Relaxed structures: R-3 BaSnF6(01-12) on Fd-3m Si(100)

3 cells of BaSnF6(01-12) on 8 of Si(100), with [2-1-10] along [011]; the film is strained by +4.9% and +4.9% in the plane and −2.8% along its normal. The learned potential PET-MAD placed the film on the substrate, for up to three pairs of terminations. DFT then relaxed up to 6 Å on each side of the interface, with the rest of the substrate held and the rest of the film rigid, and the same atoms of each slab alone.

The interface (18 Ba, 108 F, 16 H, 136 Si and 18 Sn atoms), relaxed in r2SCAN+rVV10:
296
Lattice="7.6806 0 0 0 15.3612 0 0 0 57.6" pbc="T T F"
H 1.923 1.659 7.069
H 5.763 1.659 7.069
H 1.923 5.5 7.069
H 5.763 5.5 7.069
H 1.923 9.34 7.069
H 5.763 9.34 7.069
H 1.923 13.18 7.069
H 5.763 13.18 7.069
H 1.915 3.691 8.219
H 5.755 3.691 8.219
H 1.915 7.531 8.219
H 5.755 7.531 8.219
H 1.915 11.371 8.219
H 5.755 11.371 8.219
H 1.915 15.211 8.219
H 5.755 15.211 8.219
Si 1.92 2.223 8.443
Si 5.76 2.223 8.443
Si 1.92 6.063 8.443
Si 5.76 6.063 8.443
Si 1.92 9.904 8.443
Si 5.76 9.904 8.443
Si 1.92 13.744 8.443
Si 5.76 13.744 8.443
Si 3.839 1.895 9.734
Si 7.679 1.895 9.734
Si 3.839 5.736 9.734
Si 7.679 5.736 9.734
Si 3.839 9.576 9.734
Si 7.679 9.576 9.734
Si 3.839 13.416 9.734
Si 7.679 13.416 9.734
Si 0 3.818 11.09
Si 3.841 3.818 11.09
Si 0 7.658 11.09
Si 3.841 7.658 11.09
Si 0 11.498 11.09
Si 3.841 11.498 11.09
Si 0 15.339 11.09
Si 3.841 15.339 11.09
Si 1.92 0.002 12.446
Si 5.76 0.002 12.446
Si 1.92 3.842 12.446
Si 5.76 3.842 12.446
Si 1.92 7.683 12.446
Si 5.76 7.683 12.446
Si 1.92 11.523 12.446
Si 5.76 11.523 12.446
Si 1.92 1.92 13.801
Si 5.76 1.92 13.801
Si 1.92 5.76 13.801
Si 5.76 5.76 13.801
Si 1.92 9.601 13.801
Si 5.76 9.601 13.801
Si 1.92 13.441 13.801
Si 5.76 13.441 13.801
Si 0 1.92 15.159
Si 3.84 1.92 15.159
Si 0 5.76 15.159
Si 3.84 5.76 15.159
Si 0 9.601 15.159
Si 3.84 9.601 15.159
Si 0 13.441 15.159
Si 3.84 13.441 15.159
Si 0 0 16.517
Si 3.84 0 16.517
Si 0 3.84 16.517
Si 3.84 3.84 16.517
Si 0 7.681 16.517
Si 3.84 7.681 16.517
Si 0 11.521 16.517
Si 3.84 11.521 16.517
Si 1.92 0 17.874
Si 5.76 0 17.874
Si 1.92 3.84 17.874
Si 5.76 3.84 17.874
Si 1.92 7.681 17.874
Si 5.76 7.681 17.874
Si 1.92 11.521 17.874
Si 5.76 11.521 17.874
Si 1.92 1.92 19.232
Si 5.76 1.92 19.232
Si 1.92 5.76 19.232
Si 5.76 5.76 19.232
Si 1.92 9.601 19.232
Si 5.76 9.601 19.232
Si 1.92 13.441 19.232
Si 5.76 13.441 19.232
Si 0 1.92 20.59
Si 3.84 1.92 20.59
Si 0 5.76 20.59
Si 3.84 5.76 20.59
Si 0 9.601 20.59
Si 3.84 9.601 20.59
Si 0 13.441 20.59
Si 3.84 13.441 20.59
Si 0 0 21.948
Si 3.84 0 21.948
Si 0 3.84 21.948
Si 3.84 3.84 21.948
Si 0 7.681 21.948
Si 3.84 7.681 21.948
Si 0 11.521 21.948
Si 3.84 11.521 21.948
Si 1.92 0 23.305
Si 5.76 0 23.305
Si 1.92 3.84 23.305
Si 5.76 3.84 23.305
Si 1.92 7.681 23.305
Si 5.76 7.681 23.305
Si 1.92 11.521 23.305
Si 5.76 11.521 23.305
Si 1.92 1.92 24.663
Si 5.76 1.92 24.663
Si 1.92 5.76 24.663
Si 5.76 5.76 24.663
Si 1.92 9.601 24.663
Si 5.76 9.601 24.663
Si 1.92 13.441 24.663
Si 5.76 13.441 24.663
Si 3.852 9.609 25.939
Si 3.828 1.912 25.994
Si 3.838 5.727 25.951
Si 3.832 13.471 25.969
Si 7.679 1.913 26.123
Si 7.678 5.731 26.09
Si 7.675 9.598 26.078
Si 0.001 13.463 26.102
Si 3.949 7.674 27.204
Si 3.912 11.527 27.241
Si 3.875 3.84 27.315
Si 3.845 15.358 27.345
Si 7.645 7.666 27.459
Si 7.661 11.519 27.474
Si 7.623 3.838 27.551
Si 7.639 15.357 27.57
Si 2.041 7.665 28.592
Si 2.025 11.52 28.684
Si 2.004 3.85 28.772
Si 5.67 7.62 28.787
Si 5.672 11.543 28.774
Si 5.616 -0.001 28.866
Si 5.617 3.839 28.881
Si 1.997 15.321 28.857
Si 3.011 9.572 29.475
Si 2.857 5.819 29.755
Si 2.825 1.932 29.872
Si 2.832 13.345 29.907
Si 5.261 9.588 30.031
Si 5.178 1.908 30.244
Si 5.182 5.788 30.243
Si 5.198 13.394 30.151
F 1.919 6.327 31.228
F 2.004 2.082 31.461
F 2.067 12.939 31.486
F 0.299 10.677 32.258
F 0.251 0.102 32.489
F 3.155 10.334 32.549
F 0.095 5.001 32.736
F 3.163 15.2 32.678
F 2.952 4.672 33.031
Sn 1.775 11.586 33.11
Sn 1.762 1.066 33.247
Ba 5.515 3.675 33.233
Sn 1.629 6.092 33.224
Ba 5.537 8.763 33.241
Ba 5.654 14.013 33.348
F 0.454 7.681 33.4
F 3.057 7.394 33.736
F 0.593 2.556 33.83
F 0.556 12.989 33.818
F 3.184 12.664 34.01
F 3.193 2.179 34.076
F 5.787 6.388 34.442
F 5.841 11.467 34.419
F 5.882 1.254 34.456
F 1.502 10.683 34.859
F 1.461 0.317 35.038
F 1.384 5.744 35.143
F 4.125 9.724 35.51
F 4.083 4.634 35.569
F 4.127 14.904 35.555
F 6.778 9.308 35.747
F 6.747 4.208 35.759
F 6.773 14.45 35.856
Sn 5.602 0.62 36.309
Ba 1.78 3.151 36.292
Sn 5.575 5.711 36.289
Ba 1.777 8.29 36.262
Sn 5.598 10.816 36.275
Ba 1.786 13.369 36.322
F 4.486 2.172 36.819
F 4.442 7.267 36.772
F 4.482 12.37 36.774
F 7.102 11.855 37.041
F 7.098 1.67 37.082
F 7.057 6.788 37.059
F 2.202 0.731 37.596
F 2.202 5.851 37.596
F 2.202 10.972 37.596
F 5.247 5.046 38.104
F 5.247 10.167 38.104
F 5.247 15.287 38.104
F 0.307 4.113 38.55
F 0.307 9.233 38.55
F 0.307 14.353 38.55
F 2.92 3.571 38.86
F 2.92 8.692 38.86
F 2.92 13.812 38.86
Sn 1.807 0.005 39.389
Ba 5.645 2.567 39.387
Sn 1.807 5.126 39.389
Ba 5.645 7.687 39.387
Sn 1.807 10.246 39.389
Ba 5.645 12.808 39.387
F 0.692 1.557 39.917
F 0.692 6.678 39.917
F 0.692 11.798 39.917
F 3.304 1.025 40.227
F 3.304 6.146 40.227
F 3.304 11.266 40.227
F 6.042 0.09 40.676
F 6.042 5.21 40.676
F 6.042 10.331 40.676
F 1.407 4.406 41.184
F 1.407 9.526 41.184
F 1.407 14.646 41.184
F 4.148 3.472 41.63
F 4.148 8.592 41.63
F 4.148 13.713 41.63
F 6.761 2.931 41.939
F 6.761 8.051 41.939
F 6.761 13.171 41.939
Ba 1.804 1.926 42.466
Sn 5.647 4.485 42.469
Ba 1.804 7.047 42.466
Sn 5.647 9.605 42.469
Ba 1.804 12.167 42.466
Sn 5.647 14.726 42.469
F 4.533 0.917 42.997
F 4.533 6.037 42.997
F 4.533 11.157 42.997
F 7.144 0.385 43.306
F 7.144 5.505 43.306
F 7.144 10.625 43.306
F 2.202 4.57 43.755
F 2.202 9.69 43.755
F 2.202 14.81 43.755
F 5.247 3.765 44.263
F 5.247 8.885 44.263
F 5.247 14.006 44.263
F 0.307 2.831 44.709
F 0.307 7.952 44.709
F 0.307 13.072 44.709
F 2.92 2.312 45.056
F 2.92 7.432 45.056
F 2.92 12.552 45.056
Sn 1.789 3.863 45.531
Sn 1.789 8.983 45.531
Sn 1.789 14.103 45.531
Ba 5.604 1.34 45.633
Ba 5.604 6.46 45.633
Ba 5.604 11.58 45.633
F 0.61 0.246 46.076
F 0.61 5.366 46.076
F 0.61 10.486 46.076
F 3.227 4.969 46.327
F 3.227 10.09 46.327
F 3.227 15.21 46.327
F 5.831 4.067 46.945
F 5.831 9.188 46.945
F 5.831 14.308 46.945
F 1.563 3.196 47.39
F 1.563 8.316 47.39
F 1.563 13.437 47.39
F 4.219 2.127 47.932
F 4.219 7.248 47.932
F 4.219 12.368 47.932
F 6.885 1.889 48.069
F 6.885 7.01 48.069
F 6.885 12.13 48.069
Ba 1.792 0.753 48.485
Ba 1.792 5.874 48.485
Ba 1.792 10.994 48.485
Sn 5.636 3.324 48.783
Sn 5.636 8.444 48.783
Sn 5.636 13.565 48.783
F 4.128 4.574 49.153
F 4.128 9.694 49.153
F 4.128 14.815 49.153
F 7.254 4.378 49.285
F 7.254 9.499 49.285
F 7.254 14.619 49.285
F 5.476 2.468 50.488
F 5.476 7.588 50.488
F 5.476 12.709 50.488

The strained slab of R-3 BaSnF6(01-12) alone (18 Ba, 108 F and 18 Sn atoms), relaxed in r2SCAN+rVV10:
144
Lattice="7.6806 0 0 0 15.3612 0 0 0 33.6" pbc="T T F"
F 1.879 1.984 7.268
F 1.876 7.102 7.266
F 1.877 12.225 7.268
F 0.123 0.069 8.484
F 0.122 5.188 8.485
F 0.122 10.31 8.483
F 3.221 5.01 8.608
F 3.222 10.131 8.607
F 3.223 15.251 8.608
Sn 1.724 1.142 8.976
Sn 1.722 6.262 8.975
Sn 1.723 11.383 8.975
Ba 5.565 3.715 9.255
Ba 5.565 8.836 9.254
Ba 5.566 13.956 9.255
F 0.469 2.571 9.682
F 0.467 7.692 9.68
F 0.469 12.813 9.681
F 3.135 2.354 9.812
F 3.133 7.475 9.81
F 3.133 12.596 9.811
F 5.765 1.257 10.303
F 5.763 6.378 10.303
F 5.764 11.498 10.303
F 1.549 0.416 10.817
F 1.548 5.538 10.818
F 1.548 10.657 10.817
F 4.139 4.608 11.422
F 4.14 9.728 11.422
F 4.14 14.848 11.422
F 6.76 4.238 11.632
F 6.76 9.358 11.632
F 6.76 14.479 11.632
Ba 1.77 3.137 12.093
Ba 1.77 8.257 12.092
Ba 1.771 13.378 12.093
Sn 5.578 0.615 12.176
Sn 5.577 5.735 12.175
Sn 5.577 10.856 12.175
F 4.464 2.166 12.666
F 4.463 7.287 12.666
F 4.463 12.406 12.666
F 7.079 1.67 12.911
F 7.079 6.79 12.911
F 7.079 11.91 12.911
F 2.196 0.734 13.47
F 2.196 5.855 13.47
F 2.196 10.975 13.47
F 5.242 5.05 13.978
F 5.242 10.171 13.978
F 5.242 15.291 13.978
F 0.302 4.116 14.424
F 0.302 9.237 14.424
F 0.302 14.357 14.424
F 2.915 3.575 14.734
F 2.915 8.695 14.734
F 2.915 13.816 14.734
Sn 1.801 0.009 15.263
Ba 5.639 2.571 15.261
Sn 1.801 5.129 15.263
Ba 5.639 7.691 15.261
Sn 1.801 10.25 15.263
Ba 5.639 12.812 15.261
F 0.687 1.561 15.791
F 0.687 6.681 15.791
F 0.687 11.802 15.791
F 3.299 1.029 16.1
F 3.299 6.149 16.1
F 3.299 11.27 16.1
F 6.037 0.094 16.55
F 6.037 5.214 16.55
F 6.037 10.335 16.55
F 1.402 4.409 17.058
F 1.402 9.53 17.058
F 1.402 14.65 17.058
F 4.142 3.476 17.503
F 4.142 8.596 17.503
F 4.142 13.716 17.503
F 6.755 2.934 17.813
F 6.755 8.055 17.813
F 6.755 13.175 17.813
Ba 1.799 1.93 18.34
Sn 5.642 4.489 18.343
Ba 1.799 7.05 18.34
Sn 5.642 9.609 18.343
Ba 1.799 12.171 18.34
Sn 5.642 14.729 18.343
F 4.527 0.92 18.87
F 4.527 6.041 18.87
F 4.527 11.161 18.87
F 7.139 0.388 19.18
F 7.139 5.509 19.18
F 7.139 10.629 19.18
F 2.196 4.573 19.629
F 2.196 9.694 19.629
F 2.196 14.814 19.629
F 5.242 3.769 20.137
F 5.242 8.889 20.137
F 5.242 14.009 20.137
F 0.302 2.835 20.583
F 0.302 7.955 20.583
F 0.302 13.076 20.583
F 2.915 2.315 20.929
F 2.915 7.436 20.929
F 2.915 12.556 20.929
Sn 1.784 3.866 21.405
Sn 1.784 8.987 21.405
Sn 1.784 14.107 21.405
Ba 5.599 1.343 21.507
Ba 5.599 6.464 21.507
Ba 5.599 11.584 21.507
F 0.605 0.249 21.95
F 0.605 5.37 21.95
F 0.605 10.49 21.95
F 3.222 4.973 22.201
F 3.222 10.093 22.201
F 3.222 15.214 22.201
F 5.825 4.071 22.819
F 5.825 9.191 22.819
F 5.825 14.312 22.819
F 1.558 3.2 23.264
F 1.558 8.32 23.264
F 1.558 13.44 23.264
F 4.214 2.131 23.806
F 4.214 7.252 23.806
F 4.214 12.372 23.806
F 6.879 1.893 23.942
F 6.879 7.013 23.942
F 6.879 12.134 23.942
Ba 1.787 0.757 24.359
Ba 1.787 5.878 24.359
Ba 1.787 10.998 24.359
Sn 5.631 3.328 24.657
Sn 5.631 8.448 24.657
Sn 5.631 13.568 24.657
F 4.123 4.578 25.027
F 4.123 9.698 25.027
F 4.123 14.818 25.027
F 7.249 4.382 25.159
F 7.249 9.502 25.159
F 7.249 14.623 25.159
F 5.471 2.472 26.362
F 5.471 7.592 26.362
F 5.471 12.713 26.362
